Relaxed structures from a DFT study of one Cu atom on free-standing monolayer 1T-SnS2 with one S vacancy in the upper face

They can include metastable forms and reference structures, such as a clean host or a free molecule. Learned potentials proposed many of the starting structures, and made any amorphous part.

A slab (CuS31Sn16, net moment 1 μB), relaxed in r2SCAN+rVV10:
48
Lattice="14.6204 0 0 -7.3102 12.6617 0 0 0 17" pbc="T T F"
S 3.857 2.235 6.844
S 5.176 11.513 6.772
S -5.399 11.673 6.789
S 0.053 2.173 6.916
S 1.826 5.298 7.046
S -1.858 11.61 7.03
S 7.403 2.133 7.079
S -1.852 5.277 7.077
S 5.537 5.341 7.101
S 9.167 5.273 7.148
S -3.69 8.438 7.099
S -0.04 8.432 7.063
S 3.643 8.416 7.129
S 7.313 8.377 7.075
S 1.775 11.622 7.085
S 11.098 2.035 7.254
Sn 7.184 10.758 7.876
Sn 1.997 1.235 8.061
Sn 5.531 1.072 8.456
Sn -0.006 4.209 8.488
Sn 3.68 4.278 8.486
Sn -1.827 7.377 8.55
Sn 1.801 7.383 8.55
Sn -0.024 10.544 8.525
Sn -3.666 10.559 8.502
Sn 3.595 10.56 8.538
Sn 9.164 1.044 8.603
Sn 7.34 4.224 8.576
Sn 11.006 4.184 8.618
Sn 5.46 7.398 8.628
Sn 9.152 7.382 8.624
Sn 12.908 0.959 8.804
S 3.45 0.08 9.792
S 1.846 3.058 9.848
S 7.229 0.009 9.994
S 5.456 3.144 9.956
S -3.629 6.315 10.044
S 0.004 6.31 9.992
S 3.629 6.273 10.032
S -1.846 9.527 9.986
S 1.776 9.486 10
S 9.132 3.154 10.068
S -1.753 3.269 10.093
S 7.305 6.34 10.063
S 3.518 12.557 10.112
S -5.251 9.422 10.192
S 5.223 9.385 10.221
Cu 7.294 9.927 10.228

A slab (CuS31Sn16, net moment 1 μB), relaxed in r2SCAN+rVV10:
48
Lattice="14.6204 0 0 -7.3102 12.6617 0 0 0 17" pbc="T T F"
S -5.434 11.376 6.661
S 3.882 2.284 6.878
S -0.001 2.211 6.998
S -3.64 8.364 7.109
S -1.826 11.639 7.145
S 7.434 2.125 7.218
S 9.151 5.23 7.227
S -1.814 5.263 7.226
S 7.267 8.405 7.22
S 0.003 8.468 7.22
S 1.817 5.316 7.251
S 5.471 5.285 7.269
S 3.65 8.465 7.304
S 1.853 11.634 7.312
S 5.381 11.652 7.281
Sn 1.984 0.949 7.523
S 11.151 2.026 7.451
Sn 5.545 1.09 8.527
Sn -3.711 10.508 8.452
Sn 9.128 7.36 8.635
Sn 7.269 10.54 8.614
Sn 3.597 4.234 8.703
Sn 7.318 4.222 8.693
Sn 10.997 4.2 8.741
Sn -0.009 4.251 8.714
Sn -1.831 7.402 8.654
Sn 1.816 7.423 8.735
Sn 0.001 10.565 8.705
Sn 9.22 1.056 8.8
Sn 5.462 7.383 8.753
Sn 3.669 10.573 8.798
Sn 13.026 0.972 9.052
S 3.171 0.1 9.686
Cu 1.027 0.961 9.911
S -5.401 9.494 10.045
S 7.207 0.034 10.143
S 5.405 3.08 10.081
S 1.727 3.159 10.144
S -3.677 6.373 10.122
S -1.925 9.585 10.058
S 9.105 3.183 10.209
S 3.637 6.301 10.202
S 7.316 6.312 10.163
S -0.035 6.401 10.157
S 1.804 9.516 10.212
S 5.49 9.477 10.223
S -1.796 3.33 10.269
S 3.632 12.626 10.339

A slab (CuS31Sn16, net moment 1 μB), relaxed in r2SCAN+rVV10:
48
Lattice="14.6204 0 0 -7.3102 12.6617 0 0 0 17" pbc="T T F"
S 7.311 8.335 6.929
S -5.442 11.602 6.934
S 5.445 11.602 6.935
S -1.817 11.625 7.047
S 1.819 11.625 7.048
S 3.622 2.108 7.122
S 7.311 2.126 7.076
S 11 2.108 7.122
S 0.002 2.179 7.085
S -1.826 5.275 7.108
S 1.828 5.276 7.108
S 5.466 5.25 7.075
S 9.156 5.25 7.075
S -3.65 8.448 7.051
S 3.653 8.448 7.052
S 0.001 8.456 7.056
Sn 7.312 10.475 8.177
Sn 5.484 1.061 8.542
Sn 9.139 1.061 8.542
Sn 7.311 4.223 8.54
Sn -1.819 7.398 8.537
Sn 1.822 7.398 8.537
Sn 5.472 7.379 8.495
Sn 9.151 7.379 8.494
Sn -3.653 10.573 8.486
Sn 0.001 10.558 8.513
Sn 3.656 10.573 8.487
Sn 1.812 1.06 8.572
Sn 12.81 1.061 8.572
Sn 0.001 4.231 8.591
Sn 3.648 4.232 8.581
Sn 10.975 4.232 8.581
S 5.574 9.597 9.886
S 9.05 9.597 9.886
S 7.311 0.008 9.989
S 5.492 3.178 10.016
S 9.131 3.178 10.016
S 0.001 6.355 10.02
S 3.686 6.374 10.011
S 7.312 6.372 9.964
S 10.937 6.374 10.011
S -1.84 9.512 9.973
S 1.843 9.513 9.974
Cu 7.311 12.471 9.968
S -3.597 12.606 10.022
S 3.599 12.606 10.023
S -1.834 3.224 10.071
S 1.836 3.222 10.071

A slab (CuS31Sn16, net moment 1 μB), relaxed in r2SCAN+rVV10:
48
Lattice="14.6204 0 0 -7.3102 12.6617 0 0 0 17" pbc="T T F"
S 7.339 8.259 6.867
Cu 12.811 1.08 7.04
S 7.306 2.092 7.045
S 0.062 2.204 7.037
S 10.891 2.152 6.974
S 5.487 5.219 7.038
S 9.169 5.239 7.02
S -3.62 8.43 7.017
S 0.041 8.443 7.041
S 3.68 8.43 7.037
S 5.5 11.541 6.954
S -5.458 11.575 6.952
S -1.786 11.601 7.032
S 1.883 11.599 7.045
S 3.687 2.1 7.082
S -1.779 5.244 7.074
S 1.869 5.271 7.083
Sn 7.35 10.348 8.138
Sn 5.52 1.04 8.53
Sn 1.88 1.08 8.512
Sn 9.196 1.061 8.484
Sn 7.337 4.193 8.494
Sn 11.001 4.169 8.488
Sn 5.496 7.336 8.463
Sn 9.19 7.329 8.456
Sn -1.794 7.377 8.51
Sn 1.859 7.38 8.514
Sn -3.62 10.544 8.47
Sn 0.033 10.54 8.504
Sn 3.695 10.554 8.499
Sn 0.032 4.225 8.566
Sn 3.681 4.217 8.556
Sn 13.251 0.847 9.631
S 9.072 9.54 9.843
S 7.345 6.333 9.929
S 5.62 9.55 9.855
S 1.862 3.231 10.049
S 5.52 3.157 9.995
S 9.166 3.16 9.966
S 0.035 6.345 9.993
S 10.972 6.314 9.955
S 3.713 6.352 9.991
S -1.815 9.49 9.96
S 1.875 9.49 9.966
S -3.576 12.58 9.999
S 0.056 12.653 9.959
S -1.821 3.293 10.133
S 3.599 12.588 10.083

A slab (CuS31Sn16, net moment 1 μB), relaxed in r2SCAN+rVV10:
48
Lattice="14.6204 0 0 -7.3102 12.6617 0 0 0 17" pbc="T T F"
S 7.335 8.234 6.814
S -5.416 11.617 6.843
S 5.431 11.625 6.921
S 9.201 5.108 7.021
S 5.479 5.219 7.044
S 3.603 8.423 6.997
S 3.662 2.13 7.09
S 7.355 2.083 7.088
S -0.06 2.208 7.13
S 1.803 5.277 7.112
S -3.729 8.5 7.146
S -0.065 8.453 7.092
S -1.835 11.608 7.084
S 1.807 11.607 7.069
S -1.851 5.285 7.178
S 11.13 2.011 7.281
Sn 7.292 10.405 7.929
Sn 9.148 7.192 8.339
Sn 5.43 7.357 8.428
Sn 1.813 1.118 8.505
Sn 5.516 1.069 8.54
Sn 7.319 4.176 8.524
Sn 1.796 7.391 8.527
Sn 3.648 10.544 8.466
Sn 9.203 1.021 8.6
Sn -0.002 4.232 8.635
Sn 3.644 4.229 8.563
Sn -1.849 7.405 8.62
Sn -0.025 10.555 8.551
Sn -3.718 10.665 8.561
Sn 11.026 4.14 8.653
Sn 13.001 0.947 8.863
S 5.555 9.517 9.769
S 7.343 6.407 9.888
Cu -6.962 12.091 9.917
S 3.762 0.046 10.037
S 7.327 0.004 10.015
S 5.513 3.203 10.01
S 9.126 3.171 10.05
S 3.688 6.36 9.98
S 10.866 6.372 10.019
S -1.909 9.535 10.025
S 1.824 9.483 9.97
S -5.81 10.063 9.951
S 1.857 3.234 10.074
S 0.001 6.363 10.059
S 3.621 12.515 10.089
S -1.793 3.227 10.186

A slab (CuS31Sn16, net moment 1 μB), relaxed in r2SCAN+rVV10:
48
Lattice="14.6204 0 0 -7.3102 12.6617 0 0 0 17" pbc="T T F"
S -5.324 11.55 6.854
S -0.009 2.124 6.957
S 3.684 2.113 7.017
S 0.003 8.425 7.034
S -1.792 11.609 7.048
S 5.392 11.595 6.95
S 7.324 2.142 7.075
S 10.926 2.141 7.087
S -1.839 5.256 7.07
S 1.825 5.252 7.053
S 5.492 5.298 7.097
S 9.12 5.31 7.118
S -3.645 8.395 7.067
S 3.661 8.439 7.065
S 7.326 8.498 7.12
S 1.825 11.627 7.067
Sn 1.808 1.04 8.273
Sn 7.207 10.663 8.374
Sn 5.5 1.068 8.494
Sn 12.727 1.082 8.497
Sn -0.002 4.201 8.516
Sn 3.644 4.226 8.534
Sn -1.802 7.368 8.523
Sn 1.823 7.377 8.514
Sn -3.594 10.508 8.47
Sn 0.022 10.534 8.512
Sn 3.633 10.548 8.529
Sn 9.115 1.06 8.562
Sn 7.306 4.243 8.569
Sn 10.953 4.247 8.57
Sn 5.465 7.406 8.571
Sn 9.135 7.425 8.596
S 1.813 3.057 9.916
Cu -5.837 11.78 9.933
S 7.268 0.003 9.996
S -1.817 3.216 10.022
S 5.457 3.154 9.995
S 9.126 3.172 10.026
S -3.646 6.349 10.025
S 0.015 6.298 9.985
S 3.643 6.314 10.01
S 7.289 6.358 10.038
S -1.767 9.477 9.962
S 1.835 9.491 9.988
S 5.47 9.527 9.979
S 3.589 12.628 10.025
S -5.271 9.518 10.146
S -3.675 12.559 10.063

A slab (S31Sn16), relaxed in r2SCAN+rVV10:
47
Lattice="14.6204 0 0 -7.3102 12.6617 0 0 0 17" pbc="T T F"
S 7.308 8.268 6.847
S 3.802 2.197 6.851
S -5.577 11.661 6.892
S 0.022 2.194 6.982
S 1.818 5.289 7.031
S 5.503 5.263 7.009
S -3.672 8.441 6.964
S 3.638 8.442 7.029
S -0.037 8.462 7.006
S 5.42 11.545 6.98
S -1.837 11.621 6.967
S 7.416 2.099 7.062
S 9.199 5.187 7.059
S -1.858 5.272 7.063
S 1.813 11.634 7.063
S 11.175 1.988 7.345
Sn 1.946 1.221 8.123
Sn 7.225 10.364 8.118
Sn 5.517 1.064 8.432
Sn 9.147 7.35 8.427
Sn -3.694 10.572 8.375
Sn -0.019 4.225 8.512
Sn 7.339 4.203 8.509
Sn 3.665 4.263 8.463
Sn -1.838 7.396 8.477
Sn 1.807 7.397 8.479
Sn 5.451 7.355 8.461
Sn -0.015 10.554 8.479
Sn 3.641 10.565 8.509
Sn 9.188 1.034 8.62
Sn 11.008 4.186 8.619
Sn 12.962 0.957 8.997
S 3.487 0.054 9.774
S 9.005 9.611 9.771
S 1.858 3.096 9.879
S 5.46 3.158 9.918
S 0.003 6.362 9.948
S 7.306 6.354 9.916
S -1.9 9.536 9.904
S 1.803 9.477 9.947
S 5.559 9.506 9.876
S 9.117 3.177 10.05
S 3.665 6.326 9.958
S -3.692 6.414 9.963
S -0.09 12.65 9.966
S -1.787 3.389 10.153
S 3.481 12.512 10.153
